Relaxed crystal structures

Mg4ZnS5 (P21), relaxed in r2SCAN:
{"group": "P2_1", "cell": {"a": 6.887, "b": 6.414, "c": 10.527, "beta": 109.07}, "sites": [["Zn", "2a", 0.432, 0, 0.2002], ["Mg", "2a", 0.6328, -0.0024, 0.5986], ["Mg", "2a", 0.8314, -0.0023, -0.0001], ["Mg", "2a", 0.0306, -0.0014, 0.3974], ["Mg", "2a", 0.2403, -0.0026, 0.804], ["S", "2a", 0.4305, 0.366, 0.201], ["S", "2a", 0.633, 0.38, 0.6065], ["S", "2a", 0.8267, 0.3802, 0.9928], ["S", "2a", 0.0292, 0.3801, 0.3982], ["S", "2a", 0.2463, 0.3799, 0.8012]]}

Li2ZnS2 (P42/nmc), relaxed in r2SCAN:
{"group": "P4_2/nmc", "origin": 1, "cell": {"a": 3.922, "c": 11.118}, "sites": [["Zn", "2a", 0, 0, 0], ["Li", "4c", 0, 0, 0.2652], ["S", "4d", 0, 0.5, 0.1218]]}

ZnBe4S5 (P21), relaxed in r2SCAN:
{"group": "P2_1", "cell": {"a": 6.077, "b": 5.782, "c": 9.288, "beta": 109.07}, "sites": [["Zn", "2a", 0.4348, 0, 0.1998], ["Be", "2a", 0.6347, -0.0022, 0.6015], ["Be", "2a", 0.8373, -0.0013, 0.0012], ["Be", "2a", 0.0373, -0.0043, 0.4043], ["Be", "2a", 0.221, -0.0017, 0.7937], ["S", "2a", 0.4372, 0.3999, 0.1979], ["S", "2a", 0.6346, 0.3642, 0.5847], ["S", "2a", 0.8503, 0.3643, 0.0157], ["S", "2a", 0.0393, 0.3671, 0.4028], ["S", "2a", 0.2058, 0.3648, 0.798]]}

ZnBe4S5 (P21), relaxed in r2SCAN:
{"group": "P2_1", "cell": {"a": 6.084, "b": 11.527, "c": 9.299, "beta": 109.06}, "sites": [["Zn", "2a", -0.001, 0, -0.0004], ["Be", "2a", 0.1979, -0.0003, 0.4043], ["Be", "2a", 0.3978, 0.0019, 0.7975], ["Be", "2a", 0.6, -0.0039, 0.2008], ["Be", "2a", 0.8046, -0.0004, 0.5967], ["Be", "2a", 0.3397, 0.2492, -0.0031], ["Zn", "2a", 0.5325, 0.2495, 0.3998], ["Be", "2a", 0.7342, 0.25, 0.8006], ["Be", "2a", 0.9285, 0.2488, 0.2009], ["Be", "2a", 0.1355, 0.2486, 0.6036], ["S", "2a", 0.0044, 0.2004, 0.0017], ["S", "2a", 0.1758, 0.1826, 0.4005], ["S", "2a", 0.4033, 0.1865, 0.7994], ["S", "2a", 0.6009, 0.1794, 0.1863], ["S", "2a", 0.8184, 0.1826, 0.6139], ["S", "2a", 0.3599, 0.4327, 0.002], ["S", "2a", 0.528, 0.4494, 0.3985], ["S", "2a", 0.7179, 0.4343, 0.7835], ["S", "2a", 0.9293, 0.4328, 0.2154], ["S", "2a", 0.133, 0.4351, 0.602]]}

BeS (P42/mnm), relaxed in r2SCAN:
{"group": "P4_2/mnm", "cell": {"a": 5.916, "c": 3.464}, "sites": [["Be", "4g", 0.3304, 0.6696, 0], ["S", "4f", 0.3092, 0.3092, 0]]}

Zn3Be10S13 (P63), relaxed in r2SCAN:
{"group": "P6_3", "cell": {"a": 12.696, "c": 5.8}, "sites": [["Zn", "6c", 0.2577, 0.8957, 0], ["Be", "2b", "1/3", "2/3", -0.0055], ["Be", "6c", 0.1758, 0.1244, -0.0019], ["Be", "6c", 0.4127, 0.436, -0.003], ["Be", "6c", 0.4916, 0.2072, -0.0031], ["S", "6c", 0.254, 0.8962, 0.3986], ["S", "2b", "1/3", "2/3", 0.3653], ["S", "6c", 0.171, 0.121, 0.3639], ["S", "6c", 0.4124, 0.4483, 0.3624], ["S", "6c", 0.4964, 0.1994, 0.363]]}

ZnBe4S5 (Cmc21), relaxed in r2SCAN:
{"group": "Cmc2_1", "cell": {"a": 17.603, "b": 6.074, "c": 5.775}, "sites": [["Zn", "4a", 0, 0.3274, 0], ["Be", "8b", 0.2031, 0.3331, -0.0042], ["Be", "8b", 0.3955, 0.3375, -0.001], ["S", "4a", 0, 0.3048, 0.3979], ["S", "8b", 0.1998, 0.3375, 0.3681], ["S", "8b", 0.3909, 0.3407, 0.3653]]}
